Relaxed structures from a DFT study of these cases:
- Si on In's site with added H near the interface of amorphous Al2O3 on amorphous In3GaZn2O8
- Si on In's site near the interface of amorphous Al2O3 on amorphous In3GaZn2O8

They can include metastable forms and reference structures, such as a clean host or a free molecule. Learned potentials proposed many of the starting structures, and made any amorphous part.

A periodic cell (Al52Ga10HIn29O158SiZn20, charge +2), relaxed in r2SCAN:
271
Lattice="11 0 0 0 11 0 0 0 26.1985" pbc="T T T"
O 7.519 9.503 0.226
O 0.305 10.084 0.208
In 8.224 3.549 0.383
O 5.524 7.178 0.619
In 2.54 3.756 0.658
Zn 6.936 0.266 0.823
Zn 3.575 0.367 0.774
O 9.221 5.199 1.008
Ga 5.703 5.285 1.044
In 9.382 9.145 1.037
In 3.454 7.484 1.11
O 5.947 3.21 1.152
O 1.305 7.758 1.158
O 3.829 5.233 1.442
In 0.078 6.054 1.396
Zn 0.019 2.454 1.638
O 9.148 2.275 1.713
O 3.238 9.702 1.746
O 3.253 2.052 1.949
Zn 1.301 9.747 1.963
O 1.022 3.995 2.298
O 5.814 0.181 2.422
O 9.428 7.53 2.359
O 8.803 10.571 2.526
O 0.824 0.823 2.587
O 6.512 5.637 2.743
Zn 8.443 5.774 2.693
In 5.292 2.181 2.808
O 3.914 7.282 3.187
Zn 4.024 5.188 3.439
Ga 10.254 0.141 3.497
Ga 2.285 1.57 3.518
Zn 8.803 2.79 3.514
O 0.524 6.531 3.609
O 0.181 9.482 3.626
In 4.209 9.487 3.592
O 7.109 2.035 3.983
O 9.398 4.548 4.025
Ga 10.168 7.775 4.064
In 7.201 10.763 4.099
O 6.1 8.988 4.19
O 3.482 0.385 4.319
O 4.634 3.542 4.271
In 0.588 4.462 4.343
Zn 2.259 7.136 4.278
In 6.324 6.936 4.467
O 10.015 1.583 4.587
O 2.575 5.302 4.856
O 8.478 7.166 4.924
O 1.716 2.593 4.969
O 2.807 8.754 5.213
Zn 1.073 9.578 5.388
O 8.82 10.258 5.473
In 6.229 2.906 5.683
O 6.792 5.05 5.692
O 10.774 8.144 5.887
O 6.283 0.539 5.99
In 8.889 5.06 6.044
Zn 4.234 0.458 6.093
O 4.993 6.986 6.107
In 3.107 3.882 6.208
In 9.116 1.117 6.417
O 0.025 4.893 6.354
Zn 1.101 1.684 6.646
O 4.432 2.321 6.684
In 8.784 8.466 6.67
O 8.04 3.017 6.808
O 1.09 10.735 6.902
Zn 0.268 6.634 7.095
In 3.724 8.214 7.078
Zn 5.808 5.673 7.225
O 10.483 2.095 7.598
O 9.236 6.534 7.641
O 4.266 10.179 7.632
O 7.086 8.801 7.761
O 2.072 2.919 7.898
O 4.201 4.739 7.938
O 1.662 7.816 7.951
In 6.399 10.793 7.956
Ga 0.881 9.569 8.271
O 8.378 0.515 8.357
In 4.046 2.583 8.759
In 8.015 2.596 8.887
O 10.103 9.323 8.852
O 6.056 1.842 9.005
In 0.309 3.221 9.118
O 6.528 5.915 9.052
Zn 8.552 5.713 9.248
O 4.261 7.748 9.248
In 6.489 8.037 9.581
O 9.322 4.006 9.706
O 3.542 0.944 9.919
In 4.581 5.568 9.852
Zn 1.902 7.615 9.947
O 1.764 9.698 9.913
In 3.932 9.913 9.899
In 9.524 0.134 10.102
O 6.063 10.092 10.073
O 0.074 1.435 10.327
Ga 9.863 8.206 10.338
O 0.047 6.862 10.373
O 1.494 4.235 10.544
O 8.267 7.291 10.51
Zn 1.796 0.728 10.617
O 4.289 3.636 10.598
Zn 6.064 1.176 10.823
O 8.117 1.572 10.887
Ga 2.79 3.409 11.611
O 2.343 6.802 11.623
O 9.83 9.588 11.589
O 4.933 6.327 11.781
In 0.544 5.55 11.899
O 3.839 9.649 12.015
In 9.048 2.78 12.25
O 2.225 1.809 12.258
Zn 7.928 6.51 12.288
H 5.668 7.645 12.408
O 5.595 1.057 12.63
Si 3.548 6.336 12.609
O 6.426 8.244 12.612
O 7.938 4.666 12.712
O 10.664 3.868 12.758
Zn 5.517 10.115 12.839
O 3.114 4.753 12.969
O 10.146 1.171 13.314
Ga 9.995 9.082 13.364
Ga 0.967 1.436 13.53
In 2.549 9.271 13.502
O 8.869 7.597 13.598
O 0.663 8.364 13.765
O 3.577 7.296 13.908
O 0.675 5.713 14.03
Ga 6.038 1.942 14.122
O 7.884 2.387 14.259
O 5.758 3.763 14.314
Al 7.547 4.237 14.377
O 1.547 10.916 14.383
Al 0.003 4.176 14.524
Zn 3.949 4.245 14.605
In 7.177 8.325 14.636
O 6.38 10.252 14.635
O 1.077 2.795 14.735
O 9.459 9.896 14.937
Al 0.694 7.11 15.022
In 9.267 1.006 15.242
O 9.386 4.391 15.324
O 7.292 5.725 15.421
O 3.131 9.258 15.57
O 5.365 1.493 15.854
Al 3.691 7.556 15.861
O 4.082 5.717 15.977
O 10.239 7.233 16.019
O 5.63 7.63 15.968
Al 8.939 6.026 16.141
O 1.978 6.849 16.145
Al 1.929 10.465 16.119
Al 6.191 10.951 16.235
O 3.114 3.465 16.273
Al 9.793 8.942 16.434
Al 1.302 2.584 16.531
Al 5.776 5.823 16.482
O 0.671 4.352 16.633
O 7.857 0.357 16.745
O 10.449 2.039 16.695
Al 2.38 5.158 16.674
O 8.104 8.342 16.667
O 2.135 1.064 16.793
O 0.393 9.7 16.849
Al 4.644 2.766 16.936
O 5.779 4.123 17.24
Al 9.753 3.6 17.272
O 5.527 9.797 17.382
Al 6.542 8.233 17.528
O 8.892 5.185 17.693
O 8.065 2.865 17.772
O 3.866 7.711 17.859
O 6.598 6.381 18.02
O 2.662 10.212 18.148
Al 7.267 4.407 18.188
Al 7.921 1.205 18.308
O 4.248 1.952 18.409
O 2.484 5.276 18.421
Al 4.131 9.358 18.365
O 1.472 2.614 18.603
Al 0.903 9.627 18.592
Al 2.573 1.079 18.651
Al 2.702 6.937 18.947
O 10.279 3.515 19.078
O 1.337 8.006 19.123
O 10.159 9.119 19.143
O 6.491 0.602 19.15
Al 1.134 4.358 19.212
O 9.355 0.872 19.294
O 6.828 8.546 19.263
O 0.859 0.241 19.434
Al 10.908 1.845 19.404
O 0.071 5.769 19.438
Al 7.212 6.819 19.738
O 7.499 4.733 19.915
Al 9.44 5.062 19.883
Al 10.673 7.465 19.872
Al 5.083 1.545 19.962
O 8.935 6.838 20.003
O 4.533 9.362 20.141
Al 9.466 10.342 20.206
Al 6.378 10.002 20.305
O 3.338 0.897 20.372
O 3.423 6.768 20.54
O 1.86 4.288 20.91
O 5.921 6.406 20.893
O 5.887 2.849 20.958
O 0.475 1.93 21.144
O 7.979 10.231 21.058
Al 6.112 4.646 21.347
Al 4.814 7.778 21.315
Al 0.978 0.216 21.381
O 5.556 0.381 21.368
O 2.077 9.834 21.493
Al 3.786 10.504 21.469
O 9.833 4.65 21.577
O 0.135 7.474 21.589
O 10.441 10.41 21.647
Al 2.934 5.51 21.668
O 6.162 8.814 21.962
Al 1.336 3.08 22.099
O 4.346 4.587 22.223
Al 6.487 1.699 22.31
Al 1.677 8.182 22.374
Al 0.068 5.787 22.493
O 3.593 8.274 22.578
O 8.15 2.313 22.677
Al 7.544 9.607 22.659
O 7.163 4.869 22.836
O 1.839 6.313 22.786
O 2.735 2.424 23.008
Al 8.81 4.126 22.95
O 0.585 4.045 23.319
O 3.955 10.924 23.277
O 0.985 0.456 23.354
O 8.98 8.94 23.447
Al 10.456 10.051 23.371
Al 4.11 3.41 23.529
O 6.992 0.107 23.555
O 5.555 2.399 23.689
O 9.761 5.912 23.717
O 0.735 8.85 23.84
Al 2.612 0.855 23.859
O 4.968 6.447 24.071
Al 6.52 5.78 24.235
Al 4.098 7.911 24.216
Al 8.523 1.542 24.258
Al 9.209 7.41 24.392
Al 5.377 10.811 24.351
O 9.819 0.353 24.532
O 9.311 3.379 24.594
O 7.513 7.148 24.829
O 5.332 9.107 24.813
Al 0.043 3.848 24.965
O 3.969 3.396 25.31
O 2.769 8.044 25.346
Al 0.487 0.619 25.372
O 2.302 0.597 25.533
Al 5.645 2.583 25.598
O 6.555 4.633 25.584
Al 0.981 8.426 25.61
O 7.427 1.802 25.65
O 5.143 0.773 25.831
O 10.236 7.776 25.772
Al 6.498 8.228 25.825
O 0.426 2.338 25.875
O 0.988 4.957 25.965

A periodic cell (Al52Ga10HIn29O158SiZn20, charge +2), relaxed in r2SCAN:
271
Lattice="11 0 0 0 11 0 0 0 26.1985" pbc="T T T"
O 0.321 10.069 0.222
O 7.535 9.477 0.261
In 8.245 3.523 0.386
In 2.553 3.775 0.636
O 5.545 7.153 0.609
Zn 6.914 0.236 0.816
Zn 3.577 0.361 0.775
O 9.213 5.193 1.02
Ga 5.731 5.273 1.05
In 3.478 7.469 1.117
In 9.395 9.122 1.084
O 5.972 3.215 1.156
O 1.327 7.741 1.179
O 3.853 5.234 1.427
In 0.079 6.048 1.413
Zn 0.054 2.476 1.611
O 9.192 2.257 1.711
O 3.271 9.693 1.744
O 3.291 2.067 1.909
Zn 1.337 9.721 1.96
O 1.038 4.022 2.286
O 5.836 0.135 2.449
O 9.437 7.513 2.426
O 0.863 0.83 2.54
O 8.845 10.544 2.573
Zn 8.443 5.758 2.709
In 5.325 2.151 2.793
O 6.511 5.649 2.778
O 3.962 7.29 3.182
Zn 4.125 5.215 3.421
Ga 10.329 0.155 3.462
Ga 2.324 1.584 3.457
Zn 8.878 2.786 3.516
O 0.568 6.551 3.642
O 0.226 9.485 3.633
In 4.3 9.505 3.562
O 7.171 2.028 3.918
O 9.436 4.555 4.034
Ga 10.194 7.773 4.127
In 7.274 10.741 4.124
O 4.691 3.546 4.224
O 6.156 8.967 4.237
O 3.509 0.402 4.278
In 0.642 4.481 4.333
Zn 2.317 7.16 4.271
O 10.048 1.543 4.594
In 6.402 6.928 4.574
O 2.657 5.335 4.846
O 1.769 2.614 4.888
O 8.538 7.177 5.039
O 2.949 8.753 5.215
Zn 1.185 9.545 5.345
In 6.33 2.934 5.604
O 8.793 10.225 5.624
O 6.839 5.041 5.724
O 6.296 0.568 5.906
O 10.855 8.154 5.922
Zn 4.267 0.583 6.028
In 8.951 5.068 6.063
In 3.162 3.901 6.16
O 0.093 4.874 6.347
O 5.204 7.006 6.319
In 9.18 1.116 6.458
Zn 1.207 1.6 6.511
O 4.552 2.435 6.654
O 8.132 3.001 6.781
In 8.88 8.463 6.838
O 1.278 10.674 6.859
Zn 0.405 6.61 7.069
In 3.857 8.298 7.096
Zn 5.839 5.516 7.35
O 10.663 1.915 7.564
O 4.332 10.367 7.613
O 2.138 2.875 7.722
O 9.351 6.503 7.679
O 1.794 7.784 7.917
In 6.448 10.859 7.866
O 7.185 8.883 8.021
O 4.171 4.772 8.145
Ga 0.942 9.488 8.191
O 8.346 0.61 8.373
In 4 2.618 8.719
O 10.191 9.21 8.813
O 5.929 1.687 8.95
In 7.761 2.799 8.872
O 6.798 4.909 9.018
In 0.39 3.104 9.051
Zn 8.649 5.629 9.244
O 4.373 8.103 9.193
O 9.446 3.889 9.678
In 6.525 8.224 9.844
O 1.838 9.741 9.813
In 3.962 10.176 9.789
Zn 2.329 7.616 9.909
O 3.258 1.141 10.047
In 9.312 0.1 10.117
In 4.846 5.236 10.109
Ga 10.165 8.067 10.337
O 10.824 1.456 10.414
O 1.875 3.757 10.371
O 8.462 7.248 10.411
O 5.968 10.162 10.548
Zn 1.438 0.5 10.599
O 0.572 6.942 10.64
O 4.661 3.28 10.761
O 7.958 1.678 10.871
Zn 5.971 1.682 10.957
O 3.346 6.456 11.206
O 5.796 6.765 11.252
Ga 3.007 2.679 11.549
O 9.906 9.555 11.502
In 9.281 2.935 11.822
In 1.468 5.304 11.832
O 3.495 8.889 11.895
Zn 7.936 6.372 12.117
Si 4.485 7.497 12.142
O 2.11 1.163 12.332
O 10.839 4.055 12.408
O 7.899 4.537 12.513
O 5.254 1.198 12.688
Zn 5.694 10.349 12.674
O 2.821 3.975 12.843
O 5.676 8.458 12.946
O 10.018 1.385 13.283
Ga 9.913 9.027 13.284
O 8.565 7.727 13.364
In 2.365 9.552 13.469
Ga 0.832 1.43 13.606
O 4.08 6.696 13.571
O 0.625 8.347 13.687
O 0.965 5.665 14.026
Al 10.979 4.227 14.14
Ga 5.858 2.059 14.186
O 5.666 3.904 14.224
Al 7.516 4.221 14.219
Zn 3.886 4.623 14.208
H 4.748 6.977 14.215
O 7.68 2.415 14.411
In 7.047 8.455 14.59
O 6.451 10.453 14.605
O 1.327 10.92 14.564
O 0.907 2.859 14.738
O 9.451 9.94 14.824
O 9.409 4.527 14.91
Al 0.701 7.087 14.95
In 9.117 1.085 15.197
O 7.244 5.728 15.301
O 3.021 9.174 15.472
O 10.138 7.239 15.793
O 5.231 1.529 15.89
Al 8.937 5.921 15.927
O 5.53 7.638 15.937
O 4.002 5.765 15.973
Al 6.158 0.031 16.241
O 1.893 6.872 16.208
Al 3.592 7.593 16.159
Al 1.854 10.431 16.239
O 2.969 3.486 16.319
Al 9.732 8.951 16.296
Al 5.753 5.793 16.404
Al 1.223 2.608 16.511
O 8.033 8.459 16.584
O 10.369 2.037 16.686
Al 2.323 5.136 16.697
O 7.821 0.368 16.781
O 2.039 1.075 16.837
Al 4.512 2.827 16.93
O 0.304 9.635 16.898
O 0.6 4.305 17.003
O 5.737 4.131 17.198
O 5.458 9.809 17.335
Al 9.771 3.541 17.425
O 8.846 5.103 17.481
Al 6.525 8.254 17.495
O 8.034 2.831 17.86
O 6.588 6.401 17.947
O 3.824 7.756 17.955
Al 7.25 4.39 18.122
O 2.604 10.177 18.097
Al 7.9 1.171 18.355
O 4.2 1.981 18.425
Al 4.121 9.419 18.427
O 2.501 5.304 18.45
Al 0.812 9.59 18.646
Al 2.522 1.098 18.677
O 1.414 2.562 18.744
Al 2.666 6.934 19.03
Al 1.079 4.358 19.109
O 6.45 0.552 19.171
O 10.194 3.48 19.203
O 1.303 7.992 19.183
O 6.791 8.543 19.242
O 10.124 9.085 19.248
O 9.33 0.845 19.356
O 0.002 5.748 19.445
O 0.829 0.191 19.503
Al 10.882 1.822 19.512
Al 7.179 6.798 19.691
O 7.479 4.743 19.86
Al 10.63 7.434 19.922
Al 5.056 1.526 19.958
Al 9.406 5.036 19.986
O 8.89 6.811 20.034
O 4.518 9.354 20.179
Al 6.364 9.981 20.336
Al 9.447 10.324 20.271
O 3.341 0.837 20.362
O 3.404 6.771 20.601
O 5.885 2.833 20.948
O 1.81 4.302 20.901
O 5.899 6.388 20.867
O 7.954 10.209 21.1
O 0.439 1.883 21.239
Al 6.093 4.635 21.328
Al 0.945 0.175 21.445
O 5.543 0.369 21.403
Al 4.809 7.748 21.36
O 2.058 9.813 21.542
Al 3.771 10.475 21.512
O 0.126 7.421 21.631
O 9.802 4.636 21.657
Al 2.907 5.479 21.681
O 10.408 10.384 21.719
O 6.158 8.783 21.984
Al 1.338 3.079 22.09
O 4.333 4.559 22.214
Al 6.471 1.688 22.298
Al 1.673 8.151 22.409
Al 0.082 5.756 22.554
O 3.595 8.297 22.605
O 8.135 2.27 22.688
Al 7.539 9.568 22.695
O 7.15 4.843 22.823
O 1.859 6.301 22.831
O 2.733 2.392 22.994
Al 8.768 4.048 22.973
O 0.618 4.037 23.332
O 3.95 10.914 23.313
O 0.976 0.408 23.422
Al 10.443 10.01 23.434
Al 4.106 3.38 23.518
O 8.97 8.902 23.493
O 7.012 0.08 23.596
O 5.555 2.374 23.689
O 9.822 5.888 23.814
Al 2.605 0.847 23.886
O 0.72 8.802 23.875
O 4.984 6.455 24.029
Al 6.522 5.763 24.228
Al 4.11 7.911 24.232
Al 8.478 1.458 24.264
Al 9.227 7.379 24.444
Al 5.38 10.807 24.37
O 9.801 0.318 24.576
O 9.301 3.355 24.599
O 7.523 7.115 24.846
O 5.352 9.101 24.832
Al 0.026 3.869 24.961
O 3.976 3.392 25.297
Al 0.485 0.616 25.384
O 2.785 8.039 25.365
O 2.302 0.615 25.563
Al 5.657 2.597 25.599
O 6.553 4.601 25.565
Al 0.991 8.406 25.639
O 7.423 1.783 25.669
O 5.152 0.772 25.848
O 10.238 7.76 25.834
Al 6.521 8.211 25.833
O 0.426 2.348 25.857
O 0.984 4.965 25.969

A periodic cell (Al52Ga10HIn29O158SiZn20, charge +2), relaxed in r2SCAN:
271
Lattice="11 0 0 0 11 0 0 0 26.1985" pbc="T T T"
O 0.34 10.113 0.217
In 8.283 3.488 0.326
O 7.52 9.441 0.274
In 2.539 3.775 0.611
O 5.567 7.111 0.607
Zn 6.851 0.189 0.807
Zn 3.544 0.378 0.776
Ga 5.74 5.234 1.048
O 9.243 5.169 1
In 3.498 7.46 1.102
In 9.393 9.143 1.105
O 5.974 3.191 1.16
O 1.35 7.77 1.189
O 3.862 5.214 1.43
In 0.095 6.076 1.421
Zn 0.054 2.51 1.563
O 9.196 2.243 1.7
O 3.296 9.704 1.743
O 3.316 2.074 1.924
Zn 1.358 9.735 1.945
O 1.054 4.016 2.292
O 9.459 7.506 2.438
O 5.842 0.115 2.478
O 0.884 0.852 2.512
O 8.871 10.537 2.602
Zn 8.457 5.74 2.678
In 5.342 2.141 2.803
O 6.524 5.626 2.79
O 3.992 7.294 3.165
Ga 10.371 0.175 3.437
Zn 4.168 5.218 3.41
Ga 2.338 1.577 3.451
Zn 8.901 2.796 3.496
O 0.61 6.56 3.645
O 0.267 9.506 3.644
In 4.341 9.509 3.553
O 7.2 2.024 3.905
O 9.461 4.561 4.022
Ga 10.235 7.78 4.13
In 7.307 10.733 4.127
O 6.193 8.954 4.245
O 3.502 0.392 4.308
O 4.712 3.536 4.251
In 0.673 4.484 4.323
Zn 2.363 7.162 4.265
O 10.085 1.552 4.577
In 6.459 6.921 4.59
O 1.798 2.6 4.897
O 2.705 5.338 4.852
O 8.586 7.19 5.058
O 3.027 8.732 5.227
Zn 1.267 9.548 5.335
In 6.391 2.922 5.602
O 6.88 5.023 5.731
O 8.788 10.236 5.679
O 6.274 0.566 5.861
O 10.922 8.173 5.918
Zn 4.267 0.583 6.061
In 3.222 3.838 6.082
In 8.997 5.071 6.055
O 0.139 4.87 6.33
O 5.324 7.016 6.382
In 9.29 1.126 6.456
Zn 1.311 1.584 6.546
O 4.629 2.451 6.708
O 8.21 2.972 6.759
In 8.961 8.462 6.854
O 1.473 10.662 6.862
Zn 0.479 6.612 7.041
In 3.937 8.283 7.113
Zn 5.892 5.475 7.382
O 10.779 1.816 7.629
O 2.219 2.911 7.73
O 9.429 6.503 7.651
O 4.424 10.34 7.651
In 6.535 10.866 7.788
O 1.894 7.775 7.906
O 7.295 8.921 8.094
Ga 1.102 9.503 8.208
O 8.413 0.612 8.348
O 4.265 4.827 8.316
In 4.066 2.67 8.774
O 10.354 9.244 8.822
In 7.822 2.766 8.858
O 5.965 1.612 8.986
O 6.951 4.799 8.96
In 0.491 3.074 9.092
Zn 8.771 5.601 9.222
O 4.445 8.082 9.266
O 9.549 3.845 9.66
In 4.091 10.205 9.824
Zn 2.535 7.582 9.882
In 6.658 8.219 9.884
O 1.984 9.722 9.855
In 9.428 0.085 10.064
O 3.335 1.157 10.105
In 5.059 5.217 10.221
O 1.981 3.759 10.413
O 8.785 7.211 10.381
Ga 10.401 8.102 10.358
O 10.931 1.429 10.45
Zn 1.542 0.462 10.686
O 0.822 6.974 10.663
O 8.027 1.635 10.833
O 4.764 3.278 10.823
O 6.013 10.031 10.784
Zn 6.061 1.661 10.997
O 6.404 6.529 11.069
O 3.52 6.59 11.49
O 10.009 9.587 11.494
Ga 3.101 2.676 11.614
In 9.329 2.898 11.792
In 1.521 5.3 11.876
Zn 8.289 6.265 12.044
H 6.03 6.964 11.973
O 3.678 9.245 12.223
O 2.144 1.202 12.416
O 10.869 4.051 12.373
O 7.983 4.474 12.509
O 5.25 1.235 12.695
Si 3.988 7.641 12.676
Zn 5.525 10.308 12.711
O 2.911 4.029 12.868
O 5.572 7.616 12.999
O 9.995 1.422 13.285
O 8.501 7.779 13.261
Ga 9.835 9.088 13.282
Ga 0.801 1.486 13.615
O 0.524 8.427 13.72
In 2.259 9.634 13.702
O 0.88 5.7 13.979
O 3.154 7.468 14.03
Al 10.917 4.263 14.109
Ga 5.829 2.124 14.173
O 5.662 3.96 14.192
Al 7.525 4.238 14.212
O 7.647 2.424 14.436
Zn 3.8 4.477 14.413
O 6.208 10.161 14.527
In 6.953 8.179 14.583
O 1.154 0.027 14.691
O 0.878 2.933 14.731
O 9.361 9.972 14.828
O 9.366 4.558 14.895
Al 0.693 7.118 14.924
In 9.091 1.095 15.2
O 7.224 5.783 15.287
O 2.936 9.372 15.696
O 5.169 1.491 15.832
O 10.098 7.257 15.762
O 3.944 5.75 15.922
Al 3.506 7.616 15.937
Al 8.919 5.935 15.953
O 5.474 7.629 15.998
Al 6.053 10.938 16.136
O 1.804 6.862 16.247
O 2.952 3.495 16.283
Al 9.66 8.959 16.283
Al 5.683 5.804 16.395
Al 1.724 10.514 16.363
Al 1.155 2.635 16.491
O 7.976 8.423 16.582
O 7.699 0.356 16.702
O 10.321 2.058 16.668
Al 2.281 5.162 16.72
O 1.98 1.147 16.921
Al 4.476 2.785 16.927
O 0.183 9.683 16.976
O 0.577 4.287 17.068
O 5.69 4.112 17.155
O 5.407 9.819 17.347
Al 9.703 3.513 17.48
O 8.804 5.08 17.477
Al 6.452 8.247 17.496
O 7.965 2.808 17.847
O 3.741 7.759 17.872
O 6.548 6.353 17.957
Al 7.193 4.388 18.114
O 2.5 10.229 18.208
Al 7.819 1.133 18.308
O 4.154 1.975 18.436
Al 4.022 9.408 18.369
O 2.481 5.29 18.466
Al 2.464 1.121 18.746
Al 0.736 9.584 18.719
O 1.349 2.559 18.865
Al 2.633 6.948 18.982
Al 1.06 4.354 19.135
O 6.401 0.531 19.185
O 1.245 7.969 19.199
O 6.752 8.518 19.237
O 9.253 0.83 19.334
O 10.094 3.456 19.253
O 10.072 9.059 19.33
O 10.957 5.711 19.498
O 0.717 0.185 19.594
Al 10.806 1.821 19.584
Al 7.143 6.782 19.684
O 7.436 4.706 19.866
Al 5.009 1.497 19.957
Al 9.358 5.011 20.047
Al 10.588 7.408 19.959
O 8.845 6.78 20.064
O 4.468 9.348 20.146
Al 6.319 9.96 20.321
Al 9.408 10.337 20.299
O 3.298 0.845 20.404
O 3.381 6.771 20.559
O 5.84 2.81 20.938
O 1.795 4.301 20.911
O 5.866 6.369 20.861
O 7.905 10.191 21.107
O 0.36 1.894 21.316
Al 6.051 4.62 21.308
Al 4.772 7.746 21.306
O 5.497 0.336 21.419
Al 0.878 0.179 21.506
Al 3.721 10.443 21.52
O 1.999 9.812 21.568
O 9.729 4.651 21.746
Al 2.903 5.483 21.654
O 0.092 7.398 21.666
O 10.336 10.399 21.78
O 6.124 8.75 21.962
Al 1.339 3.075 22.101
O 4.315 4.548 22.202
Al 6.395 1.671 22.265
Al 1.649 8.144 22.416
Al 0.113 5.744 22.588
O 3.589 8.304 22.582
O 8.086 2.142 22.681
Al 7.518 9.491 22.68
O 7.114 4.771 22.809
O 1.891 6.32 22.818
Al 8.671 3.867 22.921
O 2.735 2.371 22.981
O 0.668 4.062 23.33
O 3.91 10.883 23.341
O 0.951 0.406 23.467
Al 4.093 3.372 23.512
O 8.95 8.845 23.505
Al 10.411 9.972 23.475
O 6.995 10.986 23.637
O 5.535 2.344 23.684
Al 2.587 0.855 23.906
O 0.708 8.789 23.892
O 10.082 5.917 24.015
O 4.989 6.424 24.037
Al 8.334 1.242 24.24
Al 6.521 5.713 24.219
Al 4.102 7.877 24.205
Al 5.342 10.753 24.382
Al 9.27 7.353 24.495
O 9.757 0.274 24.601
O 9.251 3.449 24.56
O 7.552 7.047 24.841
O 5.356 9.048 24.825
Al 10.944 4.076 24.919
O 3.977 3.385 25.291
Al 0.444 0.694 25.373
O 2.793 8.043 25.358
O 2.272 0.732 25.591
Al 5.651 2.587 25.599
O 6.544 4.55 25.555
O 7.402 1.743 25.663
Al 1 8.433 25.654
O 5.136 0.741 25.85
O 0.344 2.446 25.808
Al 6.536 8.159 25.816
O 10.235 7.813 25.892
O 1.02 5.024 25.991
